Relaxed structures from a DFT study of interstitial Na at the coherent twin boundary on (111) in ZnSe (F-43m)

They can include metastable forms and reference structures, such as a clean host or a free molecule. Learned potentials proposed many of the starting structures, and made any amorphous part.

A guest at one site (NaSe120Zn120, charge +1), relaxed in r2SCAN:
241
Lattice="12.0207 -6.9402 0 0 13.8803 0 0 0 32.7394" pbc="T T T"
Se 5.995 -3.461 2.415
Se 10.022 -3.472 2.43
Se 0.001 0 2.429
Se 4.003 -0.002 2.43
Se 8.014 0 2.43
Se 2 3.468 2.43
Se 6.027 3.48 2.415
Se 10.018 3.475 2.43
Se 0.001 6.922 2.415
Se 4.008 6.94 2.43
Se 8.019 6.938 2.43
Se 2.004 10.415 2.43
Zn 8 -4.618 3.185
Zn 1.999 -1.153 3.237
Zn 6.011 -1.152 3.236
Zn 10.014 -1.158 3.236
Zn 0.001 2.308 3.237
Zn 4.022 2.322 3.185
Zn 8.018 2.311 3.236
Zn 2.008 5.782 3.236
Zn 6.011 5.788 3.236
Zn 10.023 5.787 3.237
Zn 0.001 9.238 3.185
Zn 4.004 9.251 3.236
Se 7.916 -4.57 5.655
Se 10.014 -1.179 5.699
Se 1.989 -1.147 5.721
Se 5.993 -1.142 5.699
Se 0.001 2.296 5.721
Se 8.036 2.322 5.699
Se 4.106 2.371 5.655
Se 2.008 5.761 5.699
Se 6.029 5.798 5.699
Se 10.033 5.793 5.721
Se 0.001 9.14 5.655
Se 3.986 9.262 5.699
Zn 9.846 -5.684 6.461
Zn 4.006 -2.312 6.538
Zn 7.993 -2.276 6.536
Zn 9.996 1.12 6.536
Zn 6.054 1.157 6.536
Zn 2.176 1.256 6.461
Zn 0.001 4.626 6.538
Zn 8.016 4.628 6.538
Zn 4.029 4.664 6.536
Zn 2.026 8.06 6.536
Zn 5.968 8.097 6.536
Zn 0.001 11.369 6.461
Na 0.001 0 7.607
Se 9.97 -5.756 8.997
Se 4.018 -2.319 8.993
Se 8.01 -2.303 8.99
Se 10.011 1.148 8.99
Se 2.052 1.185 8.997
Se 6.022 1.156 8.99
Se 0.001 4.639 8.993
Se 4.012 4.637 8.99
Se 8.004 4.621 8.993
Se 2.011 8.088 8.99
Se 6 8.096 8.99
Se 0.001 11.512 8.997
Zn 2.04 -1.177 9.849
Zn 6.011 -1.151 9.833
Zn 10.013 -1.159 9.833
Zn 8.019 2.31 9.833
Zn 0.001 2.356 9.849
Zn 2.009 5.781 9.833
Zn 6.01 5.789 9.833
Zn 9.981 5.763 9.849
Zn 4.003 9.25 9.833
Zn 7.949 -4.589 9.851
Zn 4.073 2.351 9.851
Zn 0.001 9.178 9.851
Se 8.01 -4.625 12.28
Se 2.003 -1.156 12.276
Se 6.012 -1.156 12.272
Se 10.017 -1.156 12.272
Se 0 2.313 12.276
Se 4.011 2.316 12.28
Se 8.014 2.313 12.272
Se 2.004 5.784 12.272
Se 6.01 5.784 12.272
Se 10.018 5.784 12.276
Se 0 9.25 12.28
Se 4.008 9.253 12.272
Zn 6.005 -3.467 13.106
Zn 10.015 -3.464 13.102
Zn 0 0 13.103
Zn 4.014 -0.001 13.102
Zn 8.014 0 13.102
Zn 2.006 3.476 13.102
Zn 6.016 3.473 13.106
Zn 10.014 3.465 13.102
Zn 0 6.934 13.106
Zn 4.007 6.94 13.102
Zn 8.007 6.939 13.102
Zn 2.008 10.405 13.102
Se 6.01 -3.47 15.546
Se 10.017 -3.47 15.543
Se 0 0 15.542
Se 4.007 0 15.543
Se 8.014 0 15.543
Se 2.003 3.47 15.543
Se 6.011 3.471 15.546
Se 10.017 3.47 15.543
Se 0 6.939 15.546
Se 4.007 6.94 15.543
Se 8.014 6.94 15.543
Se 2.003 10.411 15.543
Zn 10.017 -5.783 16.367
Zn 4.006 -2.313 16.368
Zn 8.014 -2.313 16.368
Zn 2.004 1.157 16.367
Zn 6.011 1.156 16.368
Zn 10.017 1.157 16.368
Zn 0 4.626 16.368
Zn 4.007 4.627 16.368
Zn 8.014 4.627 16.368
Zn 2.004 8.097 16.368
Zn 6.01 8.096 16.368
Zn 0 11.566 16.367
Se 10.017 -5.784 18.811
Se 4.006 -2.313 18.813
Se 8.014 -2.313 18.812
Se 2.003 1.157 18.811
Se 6.01 1.156 18.812
Se 10.017 1.157 18.812
Se 0 4.627 18.813
Se 4.006 4.627 18.812
Se 8.014 4.627 18.813
Se 2.003 8.097 18.812
Se 6.01 8.097 18.812
Se 0 11.567 18.811
Zn 8.014 -4.627 19.631
Zn 2.003 -1.157 19.632
Zn 6.01 -1.157 19.632
Zn 10.017 -1.156 19.632
Zn 0 2.313 19.632
Zn 4.006 2.313 19.631
Zn 8.013 2.313 19.632
Zn 2.003 5.784 19.632
Zn 6.01 5.783 19.632
Zn 10.017 5.783 19.632
Zn 0 9.254 19.631
Zn 4.007 9.253 19.632
Se 8.013 -4.627 22.08
Se 2.003 -1.157 22.08
Se 6.01 -1.157 22.08
Se 10.017 -1.157 22.08
Se 0 2.314 22.08
Se 4.006 2.313 22.08
Se 8.013 2.313 22.08
Se 2.003 5.784 22.08
Se 6.01 5.783 22.08
Se 10.017 5.783 22.08
Se -0.001 9.254 22.08
Se 4.007 9.254 22.08
Zn 6.01 -3.47 22.901
Zn 10.017 -3.47 22.901
Zn -0.001 0 22.9
Zn 4.006 0 22.901
Zn 8.013 0 22.901
Zn 2.003 3.47 22.901
Zn 6.01 3.47 22.901
Zn 10.017 3.47 22.901
Zn -0.001 6.94 22.901
Zn 4.006 6.94 22.901
Zn 8.013 6.94 22.901
Zn 2.003 10.41 22.901
Se 6.01 -3.47 25.36
Se 10.017 -3.47 25.359
Se 0 0 25.358
Se 4.007 0 25.36
Se 8.013 0 25.359
Se 2.003 3.47 25.36
Se 6.01 3.47 25.36
Se 10.017 3.47 25.359
Se 0 6.94 25.36
Se 4.007 6.94 25.359
Se 8.013 6.94 25.359
Se 2.003 10.41 25.36
Zn 8.014 -4.627 26.173
Zn 2.003 -1.156 26.171
Zn 6.01 -1.157 26.172
Zn 10.017 -1.156 26.172
Zn 0 2.313 26.171
Zn 4.007 2.313 26.173
Zn 8.013 2.313 26.172
Zn 2.003 5.784 26.172
Zn 6.01 5.784 26.172
Zn 10.017 5.784 26.171
Zn 0 9.254 26.173
Zn 4.007 9.253 26.172
Se 8.014 -4.627 28.63
Se 2.002 -1.156 28.627
Se 6.011 -1.157 28.629
Se 10.017 -1.155 28.629
Se 0 2.312 28.627
Se 4.007 2.314 28.63
Se 8.013 2.313 28.629
Se 2.004 5.785 28.629
Se 6.009 5.783 28.629
Se 10.019 5.784 28.627
Se 0 9.254 28.63
Se 4.008 9.253 28.629
Zn 10.017 -5.783 29.435
Zn 4.006 -2.312 29.431
Zn 8.015 -2.313 29.437
Zn 2.004 1.157 29.435
Zn 6.01 1.156 29.437
Zn 10.017 1.158 29.437
Zn 0 4.626 29.431
Zn 4.006 4.627 29.437
Zn 8.015 4.628 29.431
Zn 2.004 8.098 29.437
Zn 6.011 8.096 29.437
Zn 0 11.567 29.435
Se 10.018 -5.783 31.898
Se 4.004 -2.311 31.891
Se 8.016 -2.313 31.899
Se 2.003 1.157 31.898
Se 6.01 1.156 31.899
Se 10.017 1.158 31.899
Se 0 4.623 31.891
Se 4.006 4.627 31.899
Se 8.017 4.629 31.891
Se 2.004 8.099 31.899
Se 6.012 8.096 31.899
Se 0 11.568 31.898
Zn 6.006 -3.467 32.692
Zn 10.02 -3.47 32.701
Zn 0 0 32.699
Zn 4.006 -0.001 32.701
Zn 8.014 0 32.703
Zn 2.002 3.47 32.701
Zn 6.015 3.473 32.692
Zn 10.017 3.473 32.701
Zn 0 6.935 32.692
Zn 4.007 6.941 32.703
Zn 8.016 6.939 32.701
Zn 2.005 10.413 32.701

A guest at one site (NaSe120Zn120, charge +1), relaxed in r2SCAN:
241
Lattice="12.0207 -6.9402 0 0 13.8803 0 0 0 32.7394" pbc="T T T"
Se 12.017 -6.938 2.436
Se 6.006 -3.467 2.436
Se 10.015 -3.469 2.432
Se 4.003 0.003 2.441
Se 8.009 0.003 2.436
Se 12.017 0.003 2.421
Se 2 3.473 2.436
Se 6.006 3.473 2.436
Se 10.011 3.472 2.432
Se 4.003 6.945 2.432
Se 8.01 6.943 2.421
Se 1.999 10.414 2.436
Zn 12.017 -4.624 3.24
Zn 1.998 -1.155 3.24
Zn 6.007 -1.155 3.24
Zn 10.018 -1.153 3.229
Zn 4.003 2.317 3.24
Zn 8.009 2.316 3.24
Zn 12.015 2.312 3.229
Zn 1.997 5.79 3.229
Zn 6.009 5.79 3.229
Zn 10.009 5.787 3.229
Zn 4.003 9.257 3.24
Zn 8.012 9.252 3.229
Se 12.016 -4.624 5.707
Se 6.009 -1.156 5.711
Se 10.025 -1.151 5.691
Se 4.003 2.32 5.711
Se 8.01 2.316 5.707
Se 12.013 2.305 5.691
Se 1.991 5.795 5.691
Se 6.014 5.795 5.691
Se 10.001 5.789 5.691
Se 8.014 9.245 5.691
Se 4.003 9.256 5.707
Se 1.996 12.725 5.711
Zn 8.027 -2.321 6.465
Zn 1.996 1.161 6.507
Zn 6.01 1.161 6.507
Zn 10.011 1.156 6.517
Zn 0.001 4.63 6.517
Zn 4.003 4.65 6.465
Zn 8.005 4.63 6.517
Zn 11.999 4.62 6.465
Zn 1.997 8.104 6.517
Zn 6.009 8.103 6.517
Zn 10.015 8.096 6.517
Zn 4.003 11.566 6.507
Se 8.122 -2.376 8.943
Se 11.904 4.564 8.943
Se 4.003 4.76 8.943
Se 4.003 -2.311 8.992
Se 9.998 1.143 8.986
Se 1.999 1.16 8.992
Se 6.007 1.16 8.992
Se 0.017 4.624 8.986
Se 7.988 4.624 8.986
Se 1.993 8.121 8.986
Se 6.012 8.121 8.986
Se 10.029 8.084 8.986
Zn 6.198 -1.265 9.739
Zn 4.003 2.537 9.739
Zn 1.808 12.616 9.739
Zn 12.007 -4.619 9.827
Zn 10.061 -1.149 9.831
Zn 8.019 2.322 9.827
Zn 11.997 2.272 9.831
Zn 1.971 5.825 9.831
Zn 6.034 5.825 9.831
Zn 9.965 5.791 9.831
Zn 4.003 9.245 9.827
Zn 8.03 9.212 9.831
Na 4.003 0.003 10.638
Se 8.012 -4.626 12.274
Se 12.013 -4.622 12.273
Se 6.012 -1.158 12.274
Se 10.016 -1.155 12.274
Se 4.003 2.323 12.274
Se 8.013 2.318 12.273
Se 12.014 2.314 12.274
Se 1.999 5.789 12.274
Se 6.007 5.789 12.274
Se 10.011 5.785 12.274
Se 4.003 9.252 12.273
Se 1.994 12.723 12.274
Zn 12 -6.927 13.106
Zn 10.011 -3.466 13.107
Zn 8.027 0.014 13.106
Zn 12.017 0.003 13.109
Zn 1.981 3.482 13.106
Zn 6.024 3.482 13.106
Zn 10.016 3.474 13.107
Zn 4.003 6.94 13.107
Zn 8.01 6.943 13.109
Zn 2 10.392 13.106
Zn 6.005 10.392 13.106
Zn 4.003 0.002 13.329
Se 6.009 -3.469 15.549
Se 10.013 -3.467 15.549
Se 8.012 0.001 15.549
Se 1.999 3.476 15.549
Se 6.006 3.476 15.549
Se 10.013 3.473 15.549
Se 4.003 6.943 15.549
Se 12.014 6.942 15.549
Se 1.997 10.411 15.549
Se 12.016 0.003 15.551
Se 8.01 6.943 15.551
Se 4.003 0.003 15.685
Zn 10.009 -5.779 16.379
Zn 8.012 -2.312 16.38
Zn 12.013 -2.308 16.379
Zn 1.958 1.183 16.411
Zn 6.047 1.183 16.411
Zn 10.017 1.161 16.379
Zn 4.003 4.633 16.38
Zn 8.013 4.632 16.379
Zn 12.014 4.628 16.38
Zn 1.999 8.095 16.379
Zn 6.006 8.095 16.379
Zn 4.003 11.522 16.411
Se 10.012 -5.78 18.821
Se 8.01 -2.311 18.822
Se 12.015 -2.31 18.821
Se 1.992 1.164 18.844
Se 6.013 1.164 18.844
Se 10.014 1.16 18.821
Se 4.002 4.63 18.822
Se 8.01 4.63 18.821
Se 12.016 4.629 18.822
Se 1.999 8.099 18.821
Se 6.006 8.099 18.821
Se 4.002 11.561 18.844
Zn 8.008 -4.625 19.645
Zn 10.013 -1.152 19.645
Zn 12.017 2.315 19.645
Zn 1.998 5.786 19.645
Zn 6.007 5.786 19.645
Zn 10.013 5.788 19.645
Zn 12.006 -4.618 19.657
Zn 6.01 -1.156 19.652
Zn 4.002 2.321 19.652
Zn 8.019 2.322 19.657
Zn 4.002 9.245 19.657
Zn 1.995 12.724 19.652
Se 8.009 -4.624 22.09
Se 12.013 -4.622 22.098
Se 1.998 -1.154 22.096
Se 6.007 -1.154 22.096
Se 10.012 -1.153 22.09
Se 4.002 2.317 22.096
Se 8.012 2.318 22.098
Se 12.017 2.316 22.09
Se 1.999 5.786 22.09
Se 6.006 5.786 22.09
Se 10.013 5.787 22.09
Se 4.002 9.253 22.098
Zn 12.015 -6.937 22.918
Zn 6.006 -3.469 22.918
Zn 10.009 -3.465 22.919
Zn 4.002 0.003 22.918
Zn 8.011 0.003 22.918
Zn 12.016 0.003 22.916
Zn 1.998 3.474 22.918
Zn 6.007 3.474 22.918
Zn 10.016 3.475 22.919
Zn 4.002 6.939 22.919
Zn 8.009 6.943 22.916
Zn 1.998 10.412 22.918
Se 12.016 -6.937 25.372
Se 6.006 -3.467 25.372
Se 10.012 -3.467 25.372
Se 4.002 0.003 25.372
Se 8.009 0.003 25.372
Se 12.016 0.003 25.37
Se 1.999 3.473 25.372
Se 6.006 3.473 25.372
Se 10.014 3.473 25.372
Se 4.002 6.942 25.372
Se 8.009 6.943 25.37
Se 1.999 10.413 25.372
Zn 8.009 -4.624 26.188
Zn 12.016 -4.624 26.187
Zn 1.999 -1.154 26.189
Zn 6.006 -1.154 26.189
Zn 10.013 -1.153 26.188
Zn 4.002 2.317 26.189
Zn 8.009 2.316 26.187
Zn 12.016 2.316 26.188
Zn 1.999 5.787 26.188
Zn 6.006 5.786 26.188
Zn 10.012 5.787 26.188
Zn 4.002 9.256 26.187
Se 8.01 -4.624 28.639
Se 12.017 -4.625 28.638
Se 1.999 -1.154 28.64
Se 6.006 -1.154 28.64
Se 10.013 -1.154 28.639
Se 4.002 2.316 28.64
Se 8.008 2.316 28.638
Se 12.016 2.316 28.639
Se 1.999 5.787 28.639
Se 6.006 5.787 28.639
Se 10.012 5.786 28.639
Se 4.002 9.258 28.638
Zn 10.014 -5.781 29.448
Zn 12.017 -2.311 29.448
Zn 10.012 1.16 29.448
Zn 8.009 4.629 29.448
Zn 2 8.101 29.448
Zn 6.005 8.101 29.448
Zn 4.002 -2.31 29.451
Zn 8.01 -2.311 29.45
Zn 2 1.159 29.451
Zn 6.005 1.159 29.451
Zn 4.002 4.63 29.45
Zn 12.016 4.63 29.45
Se 10.015 -5.781 31.904
Se 4.003 -2.309 31.908
Se 8.01 -2.311 31.907
Se 12.018 -2.312 31.904
Se 2 1.159 31.908
Se 6.005 1.159 31.908
Se 10.011 1.159 31.904
Se 4.003 4.63 31.907
Se 8.008 4.628 31.904
Se 12.016 4.629 31.907
Se 2 8.102 31.904
Se 6.005 8.102 31.904
Zn 12.017 -6.938 32.714
Zn 6.006 -3.466 32.714
Zn 10.014 -3.468 32.711
Zn 4.003 0.003 32.717
Zn 8.009 0.002 32.714
Zn 12.016 0.003 32.702
Zn 2 3.472 32.714
Zn 6.005 3.472 32.714
Zn 10.012 3.472 32.711
Zn 4.003 6.945 32.711
Zn 8.01 6.943 32.702
Zn 1.999 10.414 32.714

A guest at one site (NaSe120Zn120, charge +1), relaxed in r2SCAN:
241
Lattice="12.0207 -6.9402 0 0 13.8803 0 0 0 32.7394" pbc="T T T"
Se 6.013 -3.471 2.426
Se 10.018 -3.47 2.43
Se 0.001 0 2.435
Se 4.007 0 2.43
Se 8.015 0 2.415
Se 2.004 3.47 2.43
Se 6.009 3.469 2.426
Se 10.018 3.47 2.43
Se 0.001 6.943 2.426
Se 4.008 6.94 2.415
Se 8.015 6.94 2.43
Se 2.004 10.411 2.43
Zn 8.015 -4.627 3.234
Zn 2.005 -1.157 3.234
Zn 6.016 -1.156 3.222
Zn 10.015 -1.153 3.222
Zn 0.001 2.315 3.234
Zn 4.007 2.313 3.234
Zn 8.013 2.309 3.222
Zn 2.007 5.787 3.222
Zn 6.007 5.784 3.222
Zn 10.017 5.783 3.234
Zn 4.01 9.249 3.222
Zn 0.001 9.254 3.234
Se 8.014 -4.628 5.7
Se 2.007 -1.16 5.704
Se 6.023 -1.156 5.685
Se 10.009 -1.149 5.685
Se 0 2.316 5.704
Se 4.008 2.312 5.7
Se 8.01 2.3 5.685
Se 2.012 5.791 5.685
Se 5.999 5.785 5.685
Se 10.014 5.78 5.704
Se 4.011 9.241 5.685
Se 0 9.252 5.7
Zn 10.014 -5.783 6.5
Zn 4.025 -2.325 6.459
Zn 8.019 -2.315 6.51
Zn 2.007 1.157 6.5
Zn 6.009 1.151 6.51
Zn 10.015 1.159 6.51
Zn 0 4.646 6.459
Zn 4.003 4.625 6.51
Zn 7.997 4.615 6.459
Zn 2.006 8.099 6.51
Zn 6.013 8.091 6.51
Zn 0 11.562 6.5
Se 7.901 4.56 8.937
Se 0 4.755 8.937
Se 4.12 11.5 8.937
Se 8.035 -2.32 8.98
Se 5.995 1.139 8.98
Se 2.004 1.155 8.985
Se 10.011 1.176 8.98
Se 3.985 4.62 8.98
Se 2.01 8.117 8.98
Se 6.026 8.079 8.98
Se 10.017 8.096 8.985
Se 0 11.565 8.985
Zn 0 2.533 9.733
Zn 9.826 5.671 9.733
Zn 2.195 12.611 9.733
Zn 6.058 -1.154 9.825
Zn 9.989 -1.119 9.825
Zn 4.016 2.317 9.821
Zn 7.994 2.268 9.825
Zn 2.031 5.821 9.825
Zn 5.962 5.786 9.825
Zn 0 9.241 9.821
Zn 4.027 9.208 9.825
Zn 8.004 9.257 9.821
Na 0 13.879 10.632
Se 6.013 -1.16 12.268
Se 10.017 -1.155 12.268
Se 0 2.319 12.267
Se 4.01 2.314 12.266
Se 8.011 2.31 12.268
Se 2.003 5.785 12.268
Se 6.008 5.781 12.268
Se 10.011 5.779 12.267
Se 0 9.248 12.266
Se 4.009 9.251 12.268
Se 8.01 9.254 12.266
Se 2.009 12.719 12.267
Zn 9.999 -3.462 13.1
Zn 4.024 0.009 13.1
Zn 8.013 -0.001 13.103
Zn 10.018 3.448 13.1
Zn 2.021 3.478 13.1
Zn 6.012 3.47 13.101
Zn 0 6.936 13.101
Zn 4.007 6.939 13.103
Zn 7.996 6.95 13.1
Zn 2.002 10.388 13.1
Zn 6.008 10.41 13.101
Zn 0 13.879 13.322
Se 6.01 -3.471 15.543
Se 10.017 -3.468 15.542
Se 4.009 -0.002 15.542
Se 8.013 -0.001 15.545
Se 2.003 3.472 15.542
Se 6.01 3.469 15.543
Se 10.014 3.468 15.542
Se 0 6.939 15.543
Se 4.007 6.939 15.545
Se 8.011 6.938 15.542
Se 2.006 10.408 15.542
Se 0 -0.001 15.679
Zn 9.976 -5.761 16.404
Zn 4.009 -2.316 16.374
Zn 8.01 -2.312 16.372
Zn 2.044 1.18 16.404
Zn 6.014 1.158 16.372
Zn 10.017 1.152 16.372
Zn 0 4.629 16.374
Zn 4.01 4.628 16.372
Zn 8.011 4.624 16.374
Zn 2.003 8.092 16.372
Zn 6.006 8.098 16.372
Zn 0 11.518 16.404
Se 10.01 -5.779 18.838
Se 4.007 -2.314 18.815
Se 8.013 -2.313 18.815
Se 2.011 1.161 18.838
Se 6.011 1.157 18.815
Se 10.017 1.156 18.815
Se 0 4.627 18.815
Se 4.008 4.627 18.815
Se 8.013 4.627 18.815
Se 2.003 8.096 18.815
Se 6.009 8.098 18.815
Se 0 11.558 18.838
Zn 2.008 -1.159 19.646
Zn 6.01 -1.155 19.639
Zn 10.016 -1.157 19.639
Zn 0 2.319 19.646
Zn 8.015 2.312 19.639
Zn 2.005 5.783 19.639
Zn 6.01 5.785 19.639
Zn 10.012 5.781 19.646
Zn 4.006 9.253 19.639
Zn 8.004 -4.621 19.65
Zn 4.016 2.319 19.65
Zn 0 9.242 19.65
Se 8.011 -4.624 22.092
Se 2.004 -1.156 22.089
Se 6.01 -1.155 22.084
Se 10.017 -1.156 22.084
Se 0 2.315 22.089
Se 4.01 2.316 22.092
Se 8.015 2.314 22.084
Se 2.004 5.784 22.084
Se 6.011 5.785 22.084
Se 10.017 5.784 22.089
Se 0 9.251 22.092
Se 4.006 9.255 22.084
Zn 6.007 -3.467 22.912
Zn 10.017 -3.468 22.912
Zn 0 0.001 22.912
Zn 4.008 0.001 22.912
Zn 8.014 0.001 22.909
Zn 2.004 3.472 22.912
Zn 6.014 3.473 22.912
Zn 10.017 3.47 22.912
Zn 0 6.937 22.912
Zn 4.007 6.941 22.909
Zn 8.013 6.941 22.912
Zn 2.004 10.41 22.912
Se 6.01 -3.468 25.366
Se 10.018 -3.468 25.365
Se 0 0.002 25.366
Se 4.007 0.001 25.365
Se 8.014 0.002 25.364
Se 2.004 3.472 25.365
Se 6.012 3.472 25.366
Se 10.017 3.472 25.365
Se 0 6.941 25.366
Se 4.007 6.942 25.364
Se 8.014 6.941 25.365
Se 2.004 10.412 25.365
Zn 8.014 -4.625 26.18
Zn 2.004 -1.155 26.182
Zn 6.011 -1.155 26.181
Zn 10.017 -1.155 26.182
Zn 0 2.315 26.182
Zn 4.007 2.315 26.18
Zn 8.014 2.315 26.182
Zn 2.004 5.785 26.182
Zn 6.01 5.785 26.182
Zn 10.018 5.785 26.182
Zn 0 9.255 26.18
Zn 4.007 9.255 26.182
Se 8.016 -4.626 28.632
Se 2.004 -1.155 28.634
Se 6.011 -1.156 28.633
Se 10.018 -1.155 28.633
Se 0.001 2.315 28.634
Se 4.006 2.314 28.632
Se 8.014 2.315 28.633
Se 2.004 5.785 28.633
Se 6.011 5.785 28.633
Se 10.018 5.785 28.634
Se 0.001 9.256 28.632
Se 4.008 9.255 28.633
Zn 10.019 -5.782 29.444
Zn 4.008 -2.312 29.444
Zn 8.015 -2.313 29.441
Zn 2.004 1.158 29.444
Zn 6.01 1.158 29.441
Zn 10.019 1.159 29.441
Zn 0.001 4.629 29.444
Zn 4.007 4.627 29.441
Zn 8.014 4.628 29.444
Zn 2.004 8.1 29.441
Zn 6.012 8.098 29.441
Zn 0.001 11.569 29.444
Se 10.019 -5.783 31.902
Se 4.008 -2.313 31.901
Se 8.016 -2.314 31.898
Se 2.003 1.157 31.902
Se 6.009 1.157 31.898
Se 10.019 1.16 31.898
Se 0.001 4.628 31.901
Se 4.006 4.626 31.898
Se 8.014 4.628 31.901
Se 2.003 8.1 31.898
Se 6.013 8.098 31.898
Se 0.001 11.569 31.902
Zn 6.013 -3.47 32.704
Zn 10.019 -3.47 32.708
Zn 0.001 0.001 32.711
Zn 4.007 0.001 32.708
Zn 8.015 0.001 32.696
Zn 2.004 3.471 32.708
Zn 6.01 3.47 32.704
Zn 10.018 3.472 32.708
Zn 0.001 6.943 32.704
Zn 4.008 6.941 32.696
Zn 8.016 6.941 32.708
Zn 2.004 10.412 32.708
